Relaxed surfaces of VMo2O6 (P42/mnm)

Miller indices refer to the conventional cell with roughly a = 4.7 Å, c = 9.5 Å. A slab's termination, or an adsorbate's site, needn't be the most stable one. Unless it was free, the lattice is the bulk crystal's, which may come from another functional.

A (001) slab (8 Mo, 24 O and 4 V atoms, net moment 2.1 μB), relaxed in r2SCAN with the first 18 atoms held:
36
Lattice="4.7377 0 0 0 4.7377 0 0 0 30.3151" pbc="T T F"
V 0 0 11.546
O 1.317 1.317 11.546
O 3.421 3.421 11.546
Mo 2.369 2.369 12.834
O 3.763 0.975 12.987
O 0.975 3.763 12.987
O 1.394 1.394 14.36
O 3.343 3.343 14.36
Mo 0 0 14.513
O 3.686 1.052 15.802
V 2.369 2.369 15.802
O 1.052 3.686 15.802
Mo 0 0 17.09
O 1.394 1.394 17.243
O 3.343 3.343 17.243
O 3.763 0.975 18.616
O 0.975 3.763 18.616
Mo 2.369 2.369 18.769
O 3.688 1.049 7.325
O 1.049 3.688 7.325
V 2.369 2.369 7.468
Mo 0 0 8.48
O 1.4 1.4 8.713
O 3.338 3.338 8.713
O 3.76 0.977 10.086
O 0.977 3.76 10.086
Mo 2.369 2.369 10.29
V 0 0 20.035
O 1.326 1.326 20.088
O 3.412 3.412 20.088
O 3.72 1.018 21.307
O 1.018 3.72 21.307
Mo 2.369 2.369 21.396
Mo 0 0 22.532
O 1.256 1.256 22.957
O 3.482 3.482 22.957

A (103) slab (20 Mo, 60 O and 10 V atoms), relaxed in r2SCAN:
90
Lattice="4.7377 0 0 0 16.5667 0 0 0 25.7884" pbc="T T F"
O 3.524 2.777 7.2
O 3.582 11.059 7.2
O 3.291 5.597 7.269
O 3.82 13.878 7.273
O 3.536 0.047 7.445
O 3.571 8.329 7.446
V 4.482 4.307 8.044
V 2.622 12.59 8.042
Mo 2.507 7.033 8.093
Mo 4.6 15.318 8.091
Mo 2.453 1.717 8.202
Mo 4.653 9.999 8.203
O 1.095 0.425 8.548
O 1.276 8.708 8.549
O 1.236 3.227 8.648
O 0.92 5.959 8.706
O 1.132 11.51 8.65
O 1.452 14.24 8.705
O 3.445 1.502 9.788
O 3.733 4.322 9.754
O 3.317 7.007 9.781
O 3.662 9.784 9.789
O 3.374 12.603 9.754
O 3.789 15.292 9.779
V 0.078 0.345 10.412
Mo 2.313 3.042 10.369
V 2.292 8.629 10.414
Mo 0.055 11.326 10.369
Mo 0.04 5.888 10.61
Mo 2.329 14.169 10.608
O 1.021 7.497 11.099
O 1.347 15.779 11.097
O 0.962 1.881 11.193
O 1.388 4.651 11.161
O 1.407 10.164 11.194
O 0.981 12.934 11.162
O 3.791 0.203 12.159
O 3.329 2.949 12.174
O 3.702 5.648 12.225
O 3.316 8.487 12.161
O 3.777 11.232 12.175
O 3.406 13.931 12.223
Mo 4.736 7.236 12.768
Mo 2.371 15.519 12.766
V 2.369 4.527 12.894
V 0 12.811 12.894
Mo 0.002 1.819 13.021
Mo 2.366 10.103 13.023
O 1.422 0.568 13.628
O 1.036 3.407 13.564
O 1.409 6.106 13.614
O 0.946 8.852 13.629
O 1.332 11.691 13.565
O 0.96 14.389 13.613
O 3.349 4.403 14.627
O 3.775 7.174 14.595
O 3.757 12.687 14.627
O 3.331 15.457 14.594
O 3.716 1.558 14.69
O 3.39 9.843 14.692
Mo 4.697 3.167 15.179
Mo 2.408 11.452 15.181
V 2.446 0.426 15.375
Mo 2.425 6.012 15.42
V 4.66 8.709 15.376
Mo 4.683 14.296 15.42
O 1.42 2.047 16.008
O 1.005 4.733 16.034
O 1.292 7.553 16.001
O 0.948 10.329 16.01
O 1.363 13.018 16.035
O 1.075 15.838 15.999
O 3.818 3.096 17.083
O 3.501 5.828 17.14
O 3.286 11.381 17.084
O 3.606 14.112 17.138
O 3.462 0.347 17.239
O 3.643 8.63 17.24
Mo 2.285 7.338 17.586
Mo 0.084 15.623 17.585
Mo 2.23 2.022 17.695
V 0.256 4.748 17.745
Mo 0.138 10.304 17.697
V 2.116 13.032 17.747
O 1.167 0.725 18.342
O 1.201 9.008 18.344
O 1.447 3.458 18.519
O 0.918 11.744 18.516
O 1.214 6.278 18.588
O 1.155 14.563 18.588
